Relaxed point defects in TaZn2Au3O6 (C2/m)

Each is one defect in a periodic cell, named by the atoms that it adds and removes. Nearby atoms may have rearranged, and its site needn't be the most stable one. Unless it was free, the lattice is the bulk crystal's, which may come from another functional.

One O vacancy (Au18O35Ta6Zn12, charge +2), loosely relaxed in r2SCAN:
71
Lattice="7.1894 0 -6.2236 -5.3905 9.3102 0.0004 8.9822 0 6.2223" pbc="T T T"
O 3.651 6.135 -5.178
O 6.316 1.441 -5.129
Au 0.938 7.706 -3.186
Au 9.016 0.037 -3.093
Au 6.259 1.537 -3.053
Au 3.614 3.108 -3.074
Au 9.047 3.062 -3.127
Au 6.33 4.664 -3.124
Au 3.632 6.183 -3.12
Au 6.295 7.925 -3.143
Au 3.589 0.022 -3.029
O 14.442 0.024 -1.068
O 0.796 1.487 -1.056
O 8.928 3.169 -1.067
O 0.996 4.605 -1.054
O 11.774 4.64 -1.082
O 6.415 4.711 -1.078
O 3.592 6.093 -1.06
O 8.949 6.142 -1.058
O 0.962 7.655 -1.124
O 6.244 7.871 -1.076
O 11.647 1.512 -0.95
O 3.584 3.111 -0.998
O -1.809 6.167 -1.004
O 3.663 9.308 -1.019
O 3.684 0.113 -0.921
O 6.153 1.528 -0.942
Ta 0.125 9.1 -0.271
Zn 2.588 1.565 -0.06
Zn 5.429 3.206 -0.077
Ta 2.686 4.666 -0.056
Ta 10.825 0.051 -0.025
Zn 8.091 1.56 0.048
Zn -0.028 3.079 0.042
Zn 10.771 3.089 0.029
Ta 8.115 4.667 -0.013
Zn 5.422 6.228 0.032
Zn 10.797 6.204 -0.023
Zn 8.065 7.759 0.007
Ta 10.747 9.303 -0.021
Zn 13.466 1.553 0.059
Zn -0.019 6.124 0.107
Zn 2.804 7.742 0.105
Zn -2.713 7.77 0.082
O 1.876 3.143 1.043
O 7.21 3.181 1.031
O 4.411 4.617 1.028
O 9.811 4.629 1.041
O 1.857 6.118 1.05
O 9.908 7.81 1.006
O -0.806 7.928 1.016
O 1.587 9.307 1.023
O 1.681 0.022 1.066
O 9.87 1.454 1.078
O 12.65 3.223 1.095
O -0.985 4.621 1.053
O 7.249 6.113 1.069
O 4.566 7.812 1.066
O 7.067 9.261 1.126
Au 4.543 1.664 2.873
Au 7.078 0.06 3.091
Au 9.835 1.521 3.114
Au 7.14 3.096 3.089
Au 4.494 4.592 3.074
Au 9.876 4.602 3.105
Au 1.818 6.201 3.115
Au 7.205 6.2 3.143
Au 4.502 7.759 3.119
O 7.124 3.166 5.161
O 4.461 7.844 5.18
Ta 6.263 4.642 6.182

One Ta vacancy (Au18O36Ta5Zn12, charge -5), loosely relaxed in r2SCAN:
71
Lattice="7.1894 0 -6.2236 -5.3905 9.3102 0.0004 8.9822 0 6.2223" pbc="T T T"
O 6.24 1.649 -5.067
O 3.651 6.065 -5.125
Au 3.629 3.098 -3.155
Au 6.291 1.539 -3.092
Au 8.967 3.103 -3.075
Au 6.311 4.632 -3.117
Au 0.898 4.651 -3.109
Au 3.599 6.184 -3.075
Au 0.86 7.697 -3.099
Au 6.313 7.713 -3.092
Au 3.678 9.265 -3.109
O 14.118 0.065 -1.153
O 1.07 1.898 -1.172
O 3.757 0.009 -1.074
O 11.512 1.514 -1.088
O 3.647 3.24 -1.086
O 6.402 4.635 -1.053
O 1.008 4.79 -1.055
O 8.887 6.083 -1.1
O 6.277 1.443 -1.039
O 8.912 3.175 -1.027
O 11.762 4.669 -1.036
O 3.571 6.148 -1.019
O -1.834 6.173 -0.999
O 6.201 7.773 -1.034
O 0.877 7.885 -1.046
O 3.652 9.291 -1.045
Ta 2.672 4.574 -0.056
Zn -2.872 7.821 -0.057
Ta 5.422 9.306 -0.059
Ta 5.361 0.004 0.049
Zn 2.467 1.389 0.005
Zn 8.093 1.55 -0.014
Zn -0.038 2.888 0.026
Zn 5.422 3.106 -0.036
Zn 10.777 3.096 -0.014
Ta -2.694 4.654 0.001
Zn 0.005 6.213 0.008
Zn 5.36 6.204 0.028
Zn 10.825 6.425 -0.037
Zn 2.69 7.76 0.01
Zn 8.315 7.917 -0.008
Zn 13.662 1.484 0.051
Ta 8.113 4.736 0.057
O 7.129 0.019 1.038
O 9.906 1.423 1.038
O 4.581 1.536 1.023
O 12.617 3.133 0.992
O 7.208 3.162 1.013
O -0.983 4.646 1.037
O 1.868 6.136 1.022
O 4.507 7.866 1.031
O 1.901 3.222 1.097
O 9.77 4.509 1.059
O 4.379 4.676 1.052
O 7.133 6.074 1.079
O -0.731 7.796 1.077
O -3.335 9.239 1.147
O 7.027 9.302 1.064
O 9.713 7.402 1.167
Au 7.102 0.042 3.101
Au 12.575 0 3.106
Au 4.466 1.597 3.081
Au 9.917 1.61 3.091
Au 7.179 3.127 3.07
Au 4.469 4.68 3.117
Au 1.811 6.204 3.071
Au 7.15 6.212 3.149
Au 4.489 7.77 3.086
O 7.132 3.243 5.121
O 4.548 7.666 5.06

One Au vacancy (Au17O36Ta6Zn12, charge -1), loosely relaxed in r2SCAN:
71
Lattice="7.1894 0 -6.2236 -5.3905 9.3102 0.0004 8.9822 0 6.2223" pbc="T T T"
Ta 7.143 0.069 -6.102
O 6.312 1.491 -5.191
O 3.643 6.117 -5.167
Au 6.267 7.778 -3.162
Au 3.627 0.02 -3.133
Au 8.949 0.017 -3.098
Au 3.593 3.107 -3.132
Au 8.977 3.104 -3.109
Au 6.29 4.64 -3.109
Au 0.892 4.658 -3.103
Au 3.594 6.206 -3.103
Au 0.9 7.788 -3.109
O 3.684 0.014 -1.082
O 11.642 1.472 -1.051
O 3.542 3.185 -1.075
O 8.948 3.185 -1.05
O 6.395 4.659 -1.056
O 11.77 4.659 -1.06
O -1.843 6.119 -1.062
O 0.863 7.81 -1.054
O 6.22 7.835 -1.079
O 9.085 9.274 -1.058
O 0.879 1.467 -1.037
O 6.273 1.498 -1.033
O 0.97 4.655 -1.035
O 3.541 6.147 -1.036
O 8.943 6.125 -1.046
O 3.681 9.307 -1.047
Ta 5.435 0.072 -0.134
Zn 8.083 7.758 -0.056
Zn 2.692 1.542 0.001
Zn 8.073 1.545 -0.028
Zn 13.489 1.549 0.024
Zn -0.014 3.084 0.036
Zn 5.394 3.084 -0.047
Zn 10.785 3.104 -0.004
Ta 2.686 4.643 -0.017
Ta 8.093 4.649 0.018
Zn 5.387 6.2 -0.014
Zn 10.8 6.246 -0.041
Zn -2.698 7.781 -0.004
Zn 2.689 7.76 0.047
Ta 5.389 9.305 -0.007
Zn -0.012 6.24 0.056
O 4.509 1.46 1.031
O 9.913 1.474 1.041
O 12.61 3.175 1.037
O 4.407 4.628 1.025
O 9.8 4.668 1.05
O 7.228 6.152 1.026
O -0.873 7.844 1.006
O 7.093 9.302 1.038
O 1.702 0.004 1.075
O 1.845 3.183 1.058
O 7.243 3.183 1.054
O -0.998 4.654 1.059
O 1.854 6.119 1.054
O 4.553 7.829 1.062
O 9.912 7.82 1.057
O 1.687 9.273 1.056
Au 4.485 1.525 3.096
Au 9.887 1.525 3.121
Au 7.182 3.094 3.117
Au 4.495 4.643 3.093
Au 1.805 6.188 3.116
Au 7.188 6.21 3.096
Au 4.5 7.774 3.146
Au 1.788 9.27 3.11
O 7.133 3.175 5.178
O 4.465 7.844 5.204
Ta 6.288 4.667 6.212

One interstitial O atom (Au18O37Ta6Zn12, charge -2), loosely relaxed in r2SCAN:
73
Lattice="7.1894 0 -6.2236 -5.3905 9.3102 0.0004 8.9822 0 6.2223" pbc="T T T"
O 6.285 1.489 -5.158
O 8.729 0.051 -5.124
O 3.595 6.061 -5.149
Au 8.981 2.993 -3.197
Au 6.323 4.692 -3.164
Au 0.797 7.873 -3.242
Au 3.572 0.036 -3.075
Au 6.247 1.555 -3.069
Au 3.603 3.114 -3.148
Au 0.917 4.702 -3.126
Au 3.539 6.207 -3.073
Au 6.107 7.795 -3.111
Au 3.505 9.289 -3.079
O 0.7 7.982 -1.269
O 0.791 1.462 -1.123
O 11.612 1.469 -1.07
O 3.606 3.088 -1.099
O 8.954 3.179 -1.091
O 11.833 4.636 -1.131
O 6.452 4.672 -1.126
O -1.832 6.135 -1.065
O 3.699 0.028 -1.03
O 14.392 0.032 -1.049
O 6.244 1.458 -1.022
O 1 4.746 -1.031
O 3.485 6.195 -0.988
O 8.97 6.21 -0.962
O 6.211 7.81 -1.045
O 3.661 9.255 -1.016
Zn 8.102 1.598 -0.176
Zn -2.747 7.804 -0.204
Ta 2.749 4.569 -0.067
Ta 10.773 0.009 0
Zn 2.787 1.456 0.014
Zn 13.458 1.568 0.004
Zn 5.432 2.958 -0.008
Zn 0.018 3.116 0.034
Zn 10.788 3.135 -0.027
Ta 8.06 4.66 -0.029
Zn 0.015 6.219 0.009
Zn 5.39 6.185 0.032
Zn 8.057 7.793 -0.039
Zn 10.771 6.227 0.056
Zn 2.69 7.755 0.122
Ta 0.108 9.102 0.219
O 1.851 2.974 0.931
O 4.588 4.516 0.917
O 9.977 1.511 1.01
O 12.621 3.17 1.011
O -0.969 4.69 1.017
O 9.838 4.653 1.013
O 7.236 6.177 1.016
O 1.01 7.529 1.048
O 9.885 7.849 0.965
O 12.445 0 1.066
O 7.156 0.488 1.113
O 4.553 1.438 1.062
O 7.298 3.345 1.125
O 4.526 7.831 1.068
O -1.33 8.014 1.1
O 2.228 5.524 1.385
Au 4.615 4.575 3.002
Au 7.199 0.17 3.124
Au 4.493 1.518 3.095
Au 9.889 1.577 3.057
Au 7.198 6.235 3.081
Au 4.458 7.767 3.123
Au 7.243 3.176 3.167
Au 1.957 5.979 3.284
O 7.192 3.173 5.224
O 4.428 7.818 5.186
Ta 8.959 0.071 6.203
Ta 6.269 4.694 6.208

One interstitial Zn atom (Au18O36Ta6Zn13, charge +2), relaxed in r2SCAN:
73
Lattice="7.1894 0 -6.2236 -5.3905 9.3102 0.0004 8.9822 0 6.2223" pbc="T T T"
Ta 7.185 0.013 -6.207
O 3.642 6.117 -5.168
O 6.368 1.474 -5.123
Au 9.087 0.144 -3.162
Au 0.715 7.762 -3.165
Au 3.597 0.038 -3.089
Au 6.313 1.527 -3.07
Au 3.58 3.069 -3.106
Au 8.98 3.102 -3.057
Au 6.289 4.603 -3.07
Au 0.909 4.653 -3.056
Au 3.676 6.036 -3.135
Au 6.284 7.756 -3.088
Zn 2.68 7.757 -1.472
O 9.108 0.051 -1.065
O 0.777 7.835 -1.059
O 3.686 0.017 -1.033
O 14.443 0.032 -0.999
O 0.826 1.497 -1.038
O 6.264 1.451 -1.016
O 11.639 1.493 -1.036
O 3.54 3.167 -1.036
O 8.938 3.192 -0.996
O 6.398 4.64 -1.01
O 1.006 4.683 -1.001
O 11.771 4.659 -1.031
O -1.832 6.136 -1.016
O 3.579 6.074 -1.047
O 8.931 6.11 -0.981
O 6.22 7.832 -1.03
Ta 5.342 0.029 0.041
Ta 10.834 0.041 0.018
Zn 2.672 1.547 -0.028
Zn 8.088 1.55 0
Zn 0.002 3.112 0.041
Zn 5.397 3.11 -0.02
Zn 10.777 3.118 0.012
Zn -0.003 6.201 0.03
Zn 5.4 6.207 -0.005
Zn 10.782 6.197 0.019
Zn 8.082 7.746 -0.024
Zn 13.501 1.57 0.088
Ta 2.701 4.593 0.055
Ta 8.08 4.636 0.123
Zn -2.693 7.744 0.064
O 1.728 0.019 1.039
O 9.917 7.83 1.031
O 7.065 0.048 1.106
O 12.5 0.012 1.074
O 9.905 1.447 1.067
O 4.524 1.51 1.062
O 1.849 3.154 1.094
O 7.204 3.151 1.091
O 12.611 3.166 1.058
O -1.007 4.635 1.093
O 9.802 4.643 1.109
O 4.389 4.683 1.078
O 1.798 6.08 1.116
O 7.22 6.151 1.083
O -0.833 7.829 1.078
O 4.615 7.828 1.102
Zn 2.713 7.756 1.523
Au 9.859 1.543 3.126
Au 4.487 1.604 3.126
Au 7.181 3.122 3.148
Au 4.488 4.674 3.136
Au 7.191 6.165 3.146
Au 7.083 0.151 3.199
Au 1.712 6.051 3.211
Au 4.675 7.771 3.204
O 7.163 3.166 5.203
O 4.471 7.832 5.233
Ta 6.299 4.641 6.218

One interstitial Zn atom (Au18O36Ta6Zn13, charge +1, atomic moments summing to 0.9 μB), loosely relaxed in r2SCAN:
73
Lattice="7.1894 0 -6.2236 -5.3905 9.3102 0.0004 8.9822 0 6.2223" pbc="T T T"
Ta 1.789 9.306 -6.19
O 3.656 6.112 -5.168
O 6.387 1.508 -5.11
Au 9.094 0.155 -3.159
Au 3.578 0.034 -3.071
Au 6.304 1.554 -3.076
Au 3.572 3.071 -3.104
Au 8.988 3.128 -3.071
Au 0.907 4.612 -3.068
Au 6.311 4.624 -3.091
Au 3.681 6.043 -3.142
Au 0.712 7.767 -3.149
Au 6.339 7.776 -3.094
Zn 2.682 7.765 -1.445
O 9.12 0.072 -1.089
O 3.585 6.065 -1.072
O 0.762 7.834 -1.076
O 3.683 0.013 -1.029
O 0.814 1.469 -1.045
O 6.22 1.482 -1.04
O 11.646 1.489 -1.03
O 3.523 3.17 -1.042
O 8.935 3.191 -1.011
O 6.406 4.648 -1.03
O 0.997 4.651 -1.023
O 11.769 4.665 -1.029
O -1.833 6.134 -1.02
O 6.257 7.844 -1.043
O 14.436 0.042 -0.91
O 8.938 6.115 -0.918
Ta 10.817 0.019 0.045
Zn 2.675 1.55 -0.049
Zn 8.08 1.552 -0.03
Zn 0.005 3.098 0.025
Zn 5.376 3.116 -0.04
Zn 10.783 3.1 -0.002
Zn 0.002 6.201 0.001
Zn 5.4 6.207 -0.033
Zn 8.071 7.747 0.012
Ta 5.362 0.036 0.067
Zn 13.497 1.564 0.108
Ta 2.687 4.622 0.074
Ta 8.079 4.635 0.109
Zn 10.785 6.184 0.061
Zn -2.685 7.76 0.075
O 7.09 0.047 0.995
O 4.61 7.81 1.019
O 12.485 0.013 1.097
O 1.742 0.05 1.057
O 4.524 1.514 1.069
O 9.901 1.453 1.058
O 7.194 3.147 1.078
O 1.85 3.154 1.083
O 12.623 3.168 1.059
O -1.002 4.64 1.075
O 9.806 4.598 1.104
O 4.397 4.675 1.061
O 1.795 6.095 1.052
O 7.2 6.128 1.093
O -0.835 7.824 1.066
O 9.912 7.809 1.064
Zn 2.719 7.783 1.638
Au 9.833 1.5 3.119
Au 4.504 1.601 3.137
Au 7.172 3.11 3.132
Au 4.478 4.69 3.13
Au 7.183 6.154 3.146
Au 7.077 0.163 3.226
Au 1.717 6.085 3.235
Au 4.684 7.72 3.23
O 7.155 3.165 5.188
O 4.478 7.83 5.303
Ta 6.301 4.634 6.207

One interstitial Ta atom (Au18O36Ta7Zn12, charge +5), loosely relaxed in r2SCAN:
73
Lattice="7.1894 0 -6.2236 -5.3905 9.3102 0.0004 8.9822 0 6.2223" pbc="T T T"
O 6.406 1.467 -5.08
O 3.634 6.064 -5.143
Au 9.103 0.176 -3.159
Au 3.595 3.043 -3.152
Au 0.666 7.763 -3.161
Au 9.005 3.141 -3.058
Au 6.288 4.582 -3.065
Au 3.692 5.971 -3.116
Au 6.267 7.778 -3.096
Au 6.358 1.499 -3.036
Au 0.91 4.669 -3.018
Zn 2.683 7.756 -1.64
O 3.619 0.01 -1.097
O 11.643 1.581 -1.107
O 3.581 3.065 -1.078
O 11.757 4.693 -1.058
O 9.08 0.033 -1.046
O 14.408 0.059 -0.969
O 6.341 1.426 -0.977
O 0.816 1.51 -1.045
O 8.966 3.225 -1
O 6.408 4.587 -1.005
O 0.989 4.725 -0.955
O 3.569 6.119 -0.997
O 8.916 6.13 -0.955
O -1.846 6.17 -1.015
O 0.826 7.799 -1.018
O 6.185 7.806 -1.023
Ta 10.877 0.134 -0.156
Ta 5.253 0.017 -0.138
Ta 2.751 4.493 -0.119
Zn 5.437 6.158 -0.058
Zn 2.635 1.527 0.026
Zn 8.131 1.599 -0.023
Zn -0.059 6.184 0.047
Zn 8.064 7.747 0.031
Zn -0.003 3.12 0.122
Zn 5.441 3.095 0.081
Zn 10.78 3.164 0.059
Ta 8.086 4.633 0.15
Zn 10.774 6.206 0.064
Zn 13.546 1.589 0.196
Zn -2.725 7.712 0.203
O 1.732 0.024 1.049
O 12.436 0.015 1.039
O 4.569 1.46 1.029
O 12.598 3.168 1.033
O 9.906 7.853 1.039
O 9.916 1.396 1.05
O 7.236 3.135 1.129
O 1.884 3.215 1.099
O -1.03 4.651 1.104
O 4.346 4.677 1.055
O 9.787 4.653 1.149
O 7.192 6.142 1.094
O 4.534 7.829 1.123
O -0.809 7.869 1.07
O 1.7 9.275 1.14
O 1.842 6.117 1.171
Ta 2.71 7.747 1.576
Au 12.541 0.05 3.076
Au 9.856 1.529 3.109
Au 4.504 1.632 3.065
Au 4.469 4.692 3.109
Au 7.036 0.215 3.239
Au 7.207 3.136 3.181
Au 7.178 6.159 3.152
Au 4.756 7.767 3.247
Au 1.664 5.986 3.261
O 7.188 3.151 5.223
O 4.476 7.832 5.258
Ta 6.287 4.644 6.143
Ta 8.967 0.022 6.213

One interstitial Ta atom (Au18O36Ta7Zn12, charge +4, atomic moments summing to 0.8 μB), loosely relaxed in r2SCAN:
73
Lattice="7.1894 0 -6.2236 -5.3905 9.3102 0.0004 8.9822 0 6.2223" pbc="T T T"
O 6.414 1.464 -5.083
O 3.641 6.063 -5.148
Au 9.085 0.153 -3.165
Au 0.698 7.774 -3.163
Au 3.594 3.049 -3.149
Au 9.009 3.126 -3.059
Au 6.28 4.581 -3.073
Au 3.683 5.999 -3.13
Au 6.279 7.775 -3.098
Au 6.354 1.51 -3.04
Au 0.907 4.665 -3.019
Zn 2.682 7.748 -1.525
O 3.612 0.025 -1.091
O 9.096 0.065 -1.074
O 11.653 1.578 -1.1
O 3.575 3.067 -1.075
O 0.769 7.798 -1.054
O 6.33 1.44 -0.981
O 0.819 1.515 -1.041
O 8.969 3.216 -0.998
O 6.408 4.585 -1.009
O 0.986 4.722 -0.956
O 11.75 4.687 -1.049
O 3.607 6.07 -1.041
O -1.847 6.173 -1.015
O 6.198 7.802 -1.025
O 14.397 0.057 -0.946
O 8.919 6.132 -0.929
Ta 10.881 0.123 -0.159
Ta 5.255 0.025 -0.139
Ta 2.747 4.5 -0.118
Zn 2.633 1.529 0.044
Zn 8.124 1.595 -0.014
Zn 5.437 6.159 -0.048
Zn -0.002 3.117 0.134
Zn 5.433 3.102 0.09
Zn 10.778 3.151 0.072
Ta 8.09 4.634 0.126
Zn -0.054 6.189 0.054
Zn 10.774 6.202 0.089
Zn 8.068 7.742 0.052
Zn 13.548 1.587 0.205
Zn -2.725 7.718 0.206
O 1.723 0.022 1.048
O 12.439 0.013 1.043
O 9.918 1.392 1.047
O 4.552 1.467 1.029
O 12.606 3.171 1.033
O 9.912 7.852 1.049
O 7.231 3.139 1.126
O 1.885 3.21 1.098
O -1.029 4.654 1.095
O 4.344 4.68 1.057
O 1.845 6.12 1.141
O 7.187 6.131 1.098
O 4.557 7.833 1.094
O -0.81 7.875 1.067
O 1.689 9.298 1.117
O 9.787 4.635 1.15
Ta 2.719 7.761 1.528
Au 12.547 0.057 3.08
Au 9.853 1.52 3.11
Au 4.492 1.635 3.066
Au 4.46 4.692 3.115
Au 7.011 0.231 3.244
Au 7.209 3.139 3.177
Au 7.187 6.155 3.151
Au 4.785 7.757 3.25
Au 1.66 5.984 3.261
O 7.193 3.149 5.223
O 4.477 7.819 5.281
Ta 6.287 4.645 6.126
Ta 8.964 0.014 6.182

One interstitial Au atom (Au19O36Ta6Zn12, charge +3), loosely relaxed in r2SCAN:
73
Lattice="7.1894 0 -6.2236 -5.3905 9.3102 0.0004 8.9822 0 6.2223" pbc="T T T"
O 6.249 1.365 -5.16
O 3.669 6.09 -5.177
Au 0.949 5.233 -3.205
Au 3.593 9.238 -3.151
Au 6.25 1.516 -3.112
Au 3.611 3.137 -3.09
Au 8.954 3.109 -3.137
Au 6.285 4.606 -3.127
Au 3.702 6.193 -3.122
Au 6.3 7.785 -3.137
Au 0.863 7.946 -3.133
O 11.682 1.4 -1.051
O 3.508 3.152 -1.053
O 8.916 3.198 -1.081
O 11.778 4.531 -1.095
O 6.382 4.616 -1.084
O 1.081 4.991 -1.149
O -1.876 6.108 -1.073
O 3.617 6.097 -1.074
O 8.891 6.122 -1.07
O 6.255 7.849 -1.104
O 0.856 7.894 -1.09
O 3.689 9.237 -1.11
O 9.083 9.249 -1.128
O -1.708 9.296 -1.088
O 6.228 1.508 -1.047
O 0.855 1.459 -0.905
Zn 8.061 1.527 -0.08
Zn 10.79 3.044 -0.062
Zn 5.423 6.158 -0.101
Zn 2.668 7.726 -0.066
Ta 5.355 0.01 -0.015
Zn 13.446 1.492 -0.001
Zn 5.361 3.091 -0.005
Ta 8.07 4.62 0.006
Ta 13.453 4.629 -0.016
Ta 2.672 4.694 -0.013
Zn -0.036 6.22 0.019
Zn 10.761 6.167 -0.048
Zn -2.706 7.726 0.002
Zn 8.054 7.721 -0.028
Ta 5.333 9.245 0.033
Zn 2.677 1.539 0.082
Zn -0.082 3.002 0.246
O 9.876 1.512 0.855
O 1.782 3.211 1.02
O -0.98 4.631 1.043
O 4.382 4.583 1.044
O 9.793 4.781 1.02
O 7.193 6.107 1.036
O 4.533 7.66 0.982
O -0.851 7.815 1.033
O -3.698 9.228 1.03
O 1.688 9.292 1.03
O 4.506 1.454 1.071
O 7.232 3.179 1.096
O 12.619 3.179 1.09
O 1.842 6.134 1.074
O 9.869 7.875 1.068
O 7.07 9.253 1.059
Au 9.825 0.403 2.818
Au 4.491 1.468 3.136
Au 7.166 3.093 3.145
Au 4.489 4.435 3.078
Au 1.722 6.157 3.117
Au 7.154 6.157 3.091
Au 4.448 7.201 3.081
Au 1.731 9.255 3.069
Au 7.17 9.275 3.093
Au 9.87 2.803 3.596
O 7.157 3.127 5.194
O 4.417 7.68 5.174
Ta 3.584 9.23 6.134

One interstitial Au atom (Au19O36Ta6Zn12, charge +1), loosely relaxed in r2SCAN:
73
Lattice="7.1894 0 -6.2236 -5.3905 9.3102 0.0004 8.9822 0 6.2223" pbc="T T T"
Ta 7.149 0.062 -6.118
O 3.568 6.096 -5.268
O 6.275 1.539 -5.16
Au 3.606 3.085 -3.189
Au 8.955 3.156 -3.158
Au 6.279 4.607 -3.237
Au 3.567 6.161 -3.196
Au 3.598 0.031 -3.128
Au 8.871 0.122 -3.066
Au 6.239 1.551 -3.095
Au 0.833 7.804 -3.031
Au 5.867 7.99 -3.042
O 1.062 4.618 -1.213
O 6.447 4.633 -1.188
O 3.704 0.04 -1.082
O 14.479 0.043 -1.069
O 3.558 3.135 -1.144
O 8.9 3.169 -1.099
O 3.607 6.149 -1.15
O -1.844 6.166 -1.082
O 9.046 0.039 -1.015
O 0.868 1.48 -1.03
O 6.191 1.454 -1.042
O 11.585 1.454 -1.046
O 0.762 7.834 -0.963
O 6.113 7.898 -1.024
O 8.84 6.277 -0.868
Zn 0.014 6.109 -0.287
Zn 5.398 3.091 -0.155
Zn 10.757 3.122 -0.162
Zn -2.744 7.773 -0.15
Zn 8.032 1.574 -0.069
Zn 13.46 1.59 -0.142
Zn 0.035 3.1 -0.058
Ta 2.718 4.637 -0.107
Zn 5.368 6.248 -0.051
Zn 2.697 7.768 -0.146
Zn 7.99 7.86 -0.102
Zn 2.698 1.556 -0.033
Ta 8.018 4.68 -0.029
Ta 5.315 0.016 0.133
Ta 10.718 0.061 0.172
Zn 10.702 6.323 0.189
O 4.505 4.613 0.878
O 9.86 4.622 0.898
O -0.922 4.665 0.92
O 1.98 6.127 0.859
O 7.079 0.045 1.043
O 12.494 0.011 1.029
O 1.87 3.245 1.012
O 7.261 3.202 1.044
O 12.624 3.168 0.985
O 7.144 6.112 1.037
O 1.65 0.119 1.101
O 4.517 1.577 1.052
O 9.878 1.564 1.074
O 4.496 7.851 1.089
O 9.893 7.921 1.138
O -1.191 8.06 1.121
Au 0.771 6.773 2.472
Au 4.846 4.424 2.876
Au 9.929 4.617 2.954
Au 7.191 0.047 3.101
Au 4.463 1.561 3.12
Au 9.886 1.576 3.142
Au 7.3 3.08 3.092
Au 7.186 6.229 3.082
Au 4.517 7.878 3.155
Au 2.829 5.754 3.684
O 4.844 4.424 4.933
O 7.253 3.157 5.141
O 4.421 7.887 5.232
Ta 6.272 4.629 6.201

One interstitial Au atom (Au19O36Ta6Zn12, charge +2, atomic moments summing to 1 μB), loosely relaxed in r2SCAN:
73
Lattice="7.1894 0 -6.2236 -5.3905 9.3102 0.0004 8.9822 0 6.2223" pbc="T T T"
O 3.66 6.082 -5.189
O 6.241 1.355 -5.145
Au 0.956 5.206 -3.233
Au 6.249 1.514 -3.098
Au 3.61 3.116 -3.098
Au 8.957 3.112 -3.147
Au 6.282 4.614 -3.136
Au 3.699 6.197 -3.132
Au 6.299 7.763 -3.134
Au 0.864 7.927 -3.128
Au 3.588 9.251 -3.14
O 1.095 4.991 -1.164
O 11.678 1.406 -1.05
O 3.508 3.151 -1.054
O 8.913 3.202 -1.092
O 11.781 4.545 -1.097
O 6.377 4.622 -1.084
O -1.868 6.107 -1.07
O 3.618 6.108 -1.078
O 8.887 6.129 -1.071
O 6.247 7.85 -1.096
O 0.85 7.893 -1.083
O 3.676 9.245 -1.094
O -1.71 9.299 -1.067
O 9.081 9.253 -1.105
O 6.228 1.504 -1.035
O 0.851 1.441 -0.889
Zn 8.062 1.537 -0.086
Zn 10.791 3.058 -0.063
Zn 5.42 6.165 -0.098
Zn 10.761 6.162 -0.056
Zn 2.669 7.733 -0.072
Ta 5.36 0.001 0.005
Zn 13.444 1.488 0.001
Zn 5.356 3.091 -0.012
Ta 8.06 4.621 -0.005
Ta 13.457 4.622 -0.026
Ta 2.679 4.697 -0.025
Zn -0.026 6.211 0.008
Zn -2.701 7.723 0.002
Zn 8.047 7.721 -0.022
Ta 5.339 9.255 0.034
Zn 2.678 1.535 0.083
Zn -0.086 2.987 0.275
O 9.877 1.53 0.846
O 1.785 3.216 1.008
O -0.974 4.63 1.027
O 4.389 4.594 1.026
O 9.802 4.745 0.995
O 7.203 6.105 1.036
O 4.535 7.676 0.983
O -0.848 7.801 1.03
O -3.695 9.225 1.038
O 1.685 9.293 1.038
O 4.5 1.459 1.068
O 7.228 3.182 1.082
O 12.632 3.17 1.077
O 1.853 6.137 1.064
O 9.876 7.842 1.066
O 7.067 9.249 1.064
Au 9.81 0.439 2.789
Au 4.487 1.479 3.134
Au 7.154 3.082 3.135
Au 4.492 4.457 3.068
Au 1.732 6.167 3.111
Au 7.162 6.161 3.093
Au 4.46 7.208 3.085
Au 1.725 9.265 3.085
Au 7.174 9.278 3.109
Au 9.857 2.806 3.664
O 7.154 3.119 5.194
O 4.417 7.692 5.177
Ta 3.582 9.216 6.156

O in place of one Zn atom (Au18O37Ta6Zn11, charge -2), loosely relaxed in r2SCAN:
72
Lattice="7.1894 0 -6.2236 -5.3905 9.3102 0.0004 8.9822 0 6.2223" pbc="T T T"
O 6.286 1.24 -5.073
O 3.651 6.089 -5.124
Au 0.899 7.736 -3.168
Au 6.288 1.496 -3.068
Au 3.645 3.118 -3.13
Au 8.989 3.091 -3.123
Au 3.631 6.201 -3.054
Au 6.289 7.799 -3.105
Au 3.571 9.286 -3.12
Au 6.299 4.772 -3.022
O 1.142 4.866 -1.158
O 3.669 0.017 -1.057
O 0.929 1.367 -1.14
O 11.601 1.455 -1.074
O 8.962 3.138 -1.076
O 3.557 3.193 -1.073
O -1.863 6.141 -1.075
O 8.944 6.127 -1.093
O 0.825 7.837 -1.086
O 9.063 9.284 -1.062
O 6.264 1.512 -1.023
O 6.367 4.605 -1.001
O 11.791 4.688 -0.986
O 3.648 6.161 -0.986
O 6.284 7.811 -1.029
O 3.653 9.278 -1.049
O -1.056 3.457 -0.476
Ta 5.376 0.002 -0.054
Ta 8.134 4.653 -0.105
Ta 5.385 9.285 -0.067
Zn 8.104 1.535 0.033
Zn 2.648 1.576 0.002
Zn 10.853 3.117 -0.035
Ta 2.629 4.605 -0.006
Zn 0.034 6.194 -0.029
Zn 10.858 6.198 0.047
Zn 2.697 7.723 -0.012
Zn 5.361 3.126 0.063
Ta -2.532 4.634 0.057
Zn 5.386 6.189 0.098
Zn -2.719 7.731 0.053
Zn 8.134 7.734 0.063
Zn 13.496 1.452 0.157
O 4.53 1.495 1.019
O 9.969 1.503 1.004
O 12.7 3.125 1.024
O 7.265 3.155 0.97
O 9.755 4.595 1.034
O 7.255 6.098 1.032
O 1.859 6.167 1.034
O 9.955 7.747 0.993
O 1.695 9.288 1.031
O 1.961 3.19 1.087
O 4.411 4.677 1.085
O -0.875 7.933 1.057
O 4.547 7.891 1.087
O -3.688 9.304 1.053
O 7.068 9.265 1.055
O -1.051 5.11 1.241
Au 7.108 3.045 2.962
Au 4.462 1.529 3.084
Au 9.92 1.556 3.057
Au 9.898 4.679 3.068
Au 1.825 6.214 3.079
Au 7.192 6.158 3.094
Au 4.497 7.778 3.148
Au 1.785 9.281 3.097
Au 7.163 9.284 3.115
Au 4.49 4.675 3.165
O 6.775 2.938 4.948
O 4.474 7.799 5.206
Ta 8.999 0.09 6.155
